Relaxed structures from a DFT study of interstitial Fe in HfO2 (P21/c)

They can include metastable forms, forms that only their symmetry keeps from distorting, and reference structures, such as a clean host or a free molecule. Many lattices were held, and may come from another functional. Learned potentials proposed many of the starting structures, and made any amorphous part.

A supercell with the defect (1 Fe, 48 Hf and 96 O atoms, charge +1, net moment 3 μB), relaxed in HSE06:
145
Lattice="-4.2489 10.3633 -5.2169 4.2489 10.3633 5.2169 11.0918 -5.1816 -5.2374" pbc="T T T"
Hf 7.703 5.357 -8.919
O 6.128 6.495 -7.91
Fe 8.959 7.774 -7.851
O 6.649 3.841 -7.738
O 6.673 9.021 -7.71
O 8.495 11.237 -7.06
O 8.475 0.86 -7.041
O 3.347 6.034 -7.019
O 8.453 6.03 -6.987
Hf 5.057 4.94 -6.752
Hf 5.078 10.146 -6.754
Hf 7.303 2.369 -6.317
Hf 2.187 7.554 -6.311
Hf 7.136 7.547 -6.182
O 9.037 -1.73 -6.029
O 3.904 3.435 -6.034
O 9.026 3.451 -6.035
O 3.917 8.624 -6.028
O -1.204 8.654 -6.019
O 8.952 8.68 -6.022
O 5.741 1.248 -5.351
O 10.832 6.446 -5.365
O 0.664 11.634 -5.373
O 10.857 11.621 -5.354
O 10.876 -3.926 -5.323
O 10.851 1.255 -5.347
O 0.616 6.439 -5.337
O 5.657 6.39 -5.281
O 5.743 11.607 -5.34
O 6.222 3.91 -5.129
O 1.1 9.12 -5.114
O 6.178 9.092 -5.082
O 8.048 1.719 -4.428
O 2.894 6.925 -4.401
O 8.013 6.904 -4.397
O -2.106 12.044 -4.435
O 2.925 12.102 -4.427
O 8.046 12.072 -4.436
Hf -0.294 13.179 -4.27
Hf 4.646 2.798 -4.151
Hf 9.753 13.16 -4.154
Hf 9.767 -2.388 -4.139
Hf 9.759 2.81 -4.147
Hf -0.465 7.99 -4.137
Hf 4.6 7.986 -4.101
Hf 9.756 7.986 -4.144
Hf 4.655 13.172 -4.143
Hf 6.88 0.206 -3.721
Hf 11.971 0.25 -3.727
Hf 1.748 5.391 -3.699
Hf 6.861 5.369 -3.679
Hf 11.989 5.401 -3.714
Hf 1.765 10.581 -3.701
Hf 6.867 10.582 -3.689
Hf 11.989 10.578 -3.712
Hf 6.871 15.758 -3.703
O 8.61 -0.873 -3.425
O 3.488 4.331 -3.44
O 8.593 4.315 -3.427
O -1.653 9.49 -3.394
O 3.465 9.511 -3.412
O 8.581 9.487 -3.426
O 3.496 14.693 -3.435
O 8.583 14.662 -3.423
O 5.325 1.329 -2.749
O 10.42 1.336 -2.734
O 0.187 6.516 -2.721
O 5.302 6.523 -2.707
O 10.417 6.518 -2.744
O 0.17 11.706 -2.744
O 5.297 11.7 -2.725
O 10.42 11.693 -2.744
O 5.306 16.882 -2.733
O 5.794 -1.337 -2.512
O 0.674 3.846 -2.494
O 5.79 3.841 -2.53
O 10.904 3.848 -2.517
O 0.672 9.028 -2.503
O 5.767 9.034 -2.489
O 10.898 9.023 -2.527
O 0.714 14.23 -2.543
O 5.785 14.207 -2.504
O 2.511 0.877 -1.811
O 7.626 0.853 -1.827
O 2.498 6.049 -1.81
O 7.604 6.032 -1.797
O 12.729 6.054 -1.828
O 2.482 11.237 -1.813
O 7.609 11.23 -1.819
O 2.508 16.427 -1.815
Hf 4.229 4.994 -1.558
Hf 4.224 -0.219 -1.549
Hf -0.898 4.962 -1.523
Hf 9.343 4.972 -1.538
Hf -0.879 10.114 -1.511
Hf 9.332 10.147 -1.546
Hf 4.211 10.158 -1.517
Hf 4.221 15.332 -1.534
Hf -0.86 15.369 -1.536
Hf 1.336 2.378 -1.093
Hf 6.491 2.377 -1.136
Hf 11.556 2.373 -1.1
Hf 1.332 7.554 -1.091
Hf 6.445 7.566 -1.086
Hf 11.562 7.559 -1.099
Hf 6.43 12.735 -1.09
Hf 1.324 12.751 -1.098
Hf 1.338 17.93 -1.084
O 8.197 3.438 -0.836
O 3.078 3.459 -0.84
O 13.273 3.458 -0.823
O 3.043 8.646 -0.809
O 8.167 8.642 -0.818
O 3.039 13.83 -0.811
O 9.994 6.44 -0.128
O 4.869 6.453 -0.108
O 4.861 11.622 -0.11
O 5.434 3.972 0.044
O 0.26 3.918 0.128
O 10.476 3.924 0.1
O 0.24 9.109 0.108
O 5.351 9.115 0.114
O 10.479 9.104 0.09
O 0.215 14.29 0.087
O 5.346 14.286 0.107
O 0.234 19.468 0.116
O 2.066 6.913 0.797
O 7.188 6.928 0.798
O 12.301 6.896 0.79
O 2.055 12.093 0.792
O 7.174 12.084 0.797
O 2.067 17.269 0.802
Hf 3.788 7.995 1.079
Hf 8.911 7.991 1.07
Hf 3.779 13.168 1.079
Hf 6.034 5.422 1.515
Hf 6.009 10.58 1.525
O 2.639 4.335 1.748
O 2.616 9.504 1.804
O 7.732 9.496 1.797
O 2.61 14.672 1.807
O 4.442 6.522 2.5
O 4.442 11.704 2.507
O 4.92 9.034 2.724
Hf 3.351 10.149 3.692

A supercell with the defect (1 Fe, 48 Hf and 96 O atoms, charge +1, net moment 1 μB), relaxed in HSE06:
145
Lattice="-4.2489 10.3633 -5.2169 4.2489 10.3633 5.2169 11.0918 -5.1816 -5.2374" pbc="T T T"
Hf 7.745 5.398 -8.931
O 6.178 6.518 -7.962
O 6.657 3.851 -7.74
O 6.655 9.032 -7.744
O 8.478 0.87 -7.045
O 3.364 6.043 -7.03
O 8.483 6.053 -7.041
O 8.477 11.235 -7.047
Hf 5.09 4.971 -6.765
Hf 5.084 10.149 -6.765
Hf 7.296 2.374 -6.324
Hf 2.193 7.553 -6.311
Hf 7.309 7.563 -6.327
O 9.018 -1.723 -6.034
O 3.926 3.464 -6.029
O 9.013 3.454 -6.041
O -1.206 8.642 -6.023
O 3.917 8.633 -6.047
O 9.024 8.648 -6.041
O 10.85 -3.924 -5.361
O 10.847 1.245 -5.351
O 5.742 6.438 -5.355
O 5.746 11.623 -5.354
O 10.853 11.621 -5.355
O 5.732 1.255 -5.341
O 0.623 6.441 -5.329
O 10.814 6.449 -5.308
O 0.62 11.61 -5.321
O 6.225 3.927 -5.12
O 1.107 9.106 -5.1
O 6.228 9.114 -5.148
O 8.03 1.718 -4.432
O 2.94 6.904 -4.427
O 8.028 6.92 -4.419
O -2.178 12.085 -4.417
O 2.927 12.075 -4.396
O 8.062 12.099 -4.446
Hf 9.764 -2.372 -4.151
Hf 9.732 2.79 -4.152
Hf 4.67 7.969 -4.175
Hf 9.777 13.182 -4.162
Hf 4.66 2.808 -4.137
Hf -0.468 7.985 -4.137
Hf 9.747 8.001 -4.147
Hf -0.461 13.166 -4.134
Hf 4.648 13.169 -4.144
Hf 6.866 0.211 -3.696
Hf 11.989 0.214 -3.716
Hf 1.77 5.407 -3.699
Hf 6.874 5.392 -3.71
Hf 1.765 10.555 -3.695
Hf 6.911 10.583 -3.749
Hf 11.983 10.582 -3.709
Hf 6.873 15.76 -3.697
Hf 11.818 5.388 -3.605
O 8.593 -0.861 -3.431
O 3.479 4.312 -3.416
O 8.599 4.322 -3.422
O -1.626 9.499 -3.406
O 3.513 9.492 -3.436
O 8.616 9.526 -3.443
O 3.479 14.674 -3.415
O 8.595 14.676 -3.434
O 5.339 11.69 -2.76
O 5.3 1.33 -2.721
O 10.425 1.341 -2.744
O 0.19 6.515 -2.719
O 5.302 6.506 -2.736
O 10.342 6.554 -2.683
O 0.22 11.694 -2.695
O 10.418 11.708 -2.741
O 5.302 16.876 -2.717
O 5.863 8.99 -2.562
O 5.778 -1.337 -2.5
O 0.674 3.849 -2.505
O 5.788 3.837 -2.503
O 10.866 3.855 -2.485
O 0.682 9.029 -2.482
O 10.904 9.039 -2.508
O 0.669 14.209 -2.495
O 5.781 14.204 -2.5
O 2.49 0.864 -1.818
O 7.611 0.869 -1.812
O 7.589 6.018 -1.801
O 2.507 6.065 -1.811
O 12.692 6.053 -1.808
O 2.548 11.218 -1.774
O 7.607 11.223 -1.823
O 2.495 16.41 -1.807
Hf 4.387 10.157 -1.64
Hf 4.211 -0.216 -1.531
Hf -0.905 4.956 -1.525
Hf 4.222 4.962 -1.535
Hf 9.294 4.962 -1.495
Hf -0.904 10.146 -1.512
Hf 9.332 10.152 -1.535
Hf -0.901 15.336 -1.529
Hf 4.216 15.331 -1.528
Hf 1.333 2.378 -1.087
Hf 6.429 2.363 -1.082
Hf 11.557 2.376 -1.101
Hf 1.298 7.529 -1.09
Hf 6.459 7.544 -1.097
Hf 11.536 7.575 -1.07
Hf 1.297 12.766 -1.074
Hf 6.473 12.755 -1.093
Hf 1.326 17.923 -1.09
O 8.144 3.446 -0.799
O 3.049 3.458 -0.806
O 13.278 3.47 -0.848
O 8.177 8.623 -0.826
O 3.04 8.67 -0.823
O 3.037 13.814 -0.8
O 4.868 6.443 -0.118
O 9.977 6.431 -0.097
O 4.905 11.633 -0.137
Fe 2.559 10.364 -0.002
O 0.242 3.923 0.105
O 5.352 3.924 0.11
O 10.459 3.922 0.109
O 0.208 9.094 0.129
O 5.391 9.095 0.063
O 10.463 9.107 0.11
O 0.246 14.283 0.111
O 5.358 14.3 0.106
O 0.244 19.479 0.097
O 2.076 6.912 0.793
O 7.181 6.896 0.797
O 12.289 6.911 0.802
O 2.073 12.058 0.819
O 7.192 12.091 0.797
O 2.064 17.269 0.799
Hf 3.816 7.961 1.067
Hf 8.896 7.982 1.083
Hf 3.816 13.198 1.084
Hf 6.015 5.39 1.522
Hf 6.017 10.581 1.505
O 2.618 4.316 1.8
O 2.565 9.508 1.769
O 7.722 9.491 1.795
O 2.607 14.662 1.804
O 4.444 6.517 2.488
O 4.432 11.698 2.475
O 4.894 9.033 2.688
Hf 3.348 10.171 3.689
